Relaxed surfaces of Ta2Te (P21/m)

Miller indices refer to the conventional cell with roughly a = 9.7 Å, b = 3.5 Å, c = 8.6 Å, beta = 121.8°. A slab's termination, or an adsorbate's site, needn't be the most stable one. Unless it was free, the lattice is the bulk crystal's, which may come from another functional.

A (11-1) slab (32 Ta and 16 Te atoms), relaxed in r2SCAN with the first 20 atoms held:
48
Lattice="8.7844 0 0 -3.423 8.7628 0 0 0 27.6151" pbc="T T F"
Ta 2.698 2.261 11.481
Te -0.246 6.666 11.471
Ta 8.106 1.524 11.802
Te 5.11 0.737 12.144
Te 3.675 4.832 12.268
Ta 0.679 4.045 12.61
Ta 6.086 3.308 12.93
Te 5.608 7.665 12.941
Ta 1.813 6.704 13.358
Ta 1.369 1.403 13.758
Ta -1.369 5.558 13.857
Ta 6.971 0.256 14.257
Ta 2.698 3.653 14.685
Te -0.246 8.058 14.674
Ta -0.679 2.916 15.005
Te 5.11 2.129 15.347
Te 3.675 6.224 15.472
Ta 0.679 5.437 15.814
Te 0.246 0.295 16.144
Ta 6.086 4.7 16.134
Te 5.413 0.558 7.369
Ta 7.243 2.86 7.778
Te 0.149 5.236 7.987
Ta 2.361 0.915 8.523
Ta 2.953 6.919 8.548
Ta 8.177 0.512 8.713
Te 3.532 3.432 8.91
Te 5.599 6.499 9.169
Ta 0.604 2.763 9.499
Ta 6.02 2.027 9.862
Ta 1.808 5.279 10.33
Ta -1.42 4.32 10.532
Ta -2.049 8.746 10.683
Ta 3.575 7.61 11.024
Ta 1.786 8.114 16.591
Ta -1.374 6.977 16.932
Ta 1.42 2.641 17.083
Ta 6.977 1.681 17.285
Ta 2.764 4.933 17.753
Ta -0.604 4.198 18.116
Te 3.186 0.461 18.446
Te 5.252 3.529 18.705
Ta 0.607 6.449 18.902
Ta 5.831 0.042 19.067
Ta -2.361 6.046 19.092
Te -0.149 1.724 19.628
Ta 1.542 4.101 19.837
Te 3.371 6.402 20.246

A (011) slab (32 Ta and 16 Te atoms), relaxed in r2SCAN with the first 20 atoms held:
48
Lattice="9.4533 0 0 -4.4712 8.2771 0 0 0 27.8148" pbc="T T F"
Ta -1.864 5.341 11.444
Ta 5.274 1.11 11.538
Ta 2.752 2.472 12.106
Te 5.031 6.244 12.109
Ta -1.041 2.189 12.558
Te 1.662 6.694 12.554
Ta 5.89 3.55 13.125
Ta -0.897 7.597 13.219
Te 1.2 0.789 13.82
Ta 3.342 4.623 13.753
Te -0.779 4.648 13.994
Ta 6.532 0.814 14.062
Ta -3.154 6.118 14.595
Ta 3.983 1.887 14.69
Ta 1.461 3.249 15.257
Te 3.74 7.021 15.26
Ta 7.122 2.965 15.709
Te 0.372 7.471 15.706
Ta 4.6 4.327 16.276
Ta 2.284 0.096 16.371
Te 1.787 1.865 7.258
Ta -1.068 2.587 7.5
Ta 5.865 3.075 7.736
Te -1.634 5.237 8.393
Ta 6.733 0.54 8.589
Te 2.938 6.084 8.894
Ta 4.091 1.674 9.091
Ta 0.069 1.477 9.515
Ta 7.075 2.904 10.121
Ta 0.403 6.9 10.107
Ta 4.48 3.968 10.568
Te -2.037 8.204 10.587
Te 0.622 3.846 10.78
Ta 7.794 0.014 11.025
Ta 2.08 5.423 16.789
Te -0.202 1.591 17.035
Ta 5.393 1.47 17.247
Te -2.015 5.51 17.228
Ta 2.799 2.533 17.694
Ta 4.999 6.814 17.707
Ta 0.351 3.96 18.299
Ta 5.782 3.763 18.723
Te 2.464 7.63 18.92
Ta 3.141 4.897 19.226
Te 2.054 0.201 19.422
Ta 4.008 2.363 20.078
Ta 1.488 2.85 20.315
Te -1.367 3.573 20.557

A (010) slab (32 Ta and 16 Te atoms), relaxed in r2SCAN with the first 18 atoms held:
48
Lattice="8.7844 0 0 -3.423 8.0366 0 0 0 28.871" pbc="T T F"
Ta 7.415 1.886 12.689
Ta 1.813 3.136 12.689
Te 5.608 4.184 12.689
Te 1.687 6.184 12.689
Ta 4.683 7.042 12.689
Ta -0.725 7.845 12.689
Ta 6.086 0.192 14.435
Ta 0.679 0.995 14.435
Te 3.675 1.853 14.435
Te -0.246 3.853 14.435
Ta 3.548 4.901 14.435
Ta -2.054 6.151 14.435
Ta 7.415 1.886 16.182
Ta 1.813 3.136 16.182
Te 5.608 4.184 16.182
Te 1.687 6.184 16.182
Ta 4.683 7.042 16.182
Ta -0.725 7.845 16.182
Te 3.527 3.804 7.047
Te -0.292 5.184 7.765
Te 5.905 0.529 7.852
Ta 2.482 5.867 8.56
Ta 5.517 4.987 8.745
Ta 4.81 7.448 9.225
Ta 1.788 3.365 9.326
Ta -0.98 7.537 9.281
Ta 7.339 2.175 9.493
Te 3.64 1.802 10.733
Ta 6.067 0.154 10.875
Ta 3.598 4.974 10.898
Ta 0.689 1.091 11.002
Te -0.203 4.022 11.039
Ta -2.092 6.055 11.051
Ta 0.569 1.006 17.799
Ta 3.558 4.854 17.911
Ta -2.048 6.023 17.878
Ta 5.998 0.134 18.048
Te 3.79 1.907 17.959
Te -0.073 4.049 18.015
Ta 7.3 2.174 19.41
Ta 4.714 7.064 19.528
Ta -1.028 8.014 19.469
Ta 1.736 2.809 19.659
Te 5.624 4.408 20.083
Te 2.105 5.747 20.195
Ta 5.943 0.385 20.745
Ta 0.343 0.992 21.032
Te 3.227 1.419 21.807
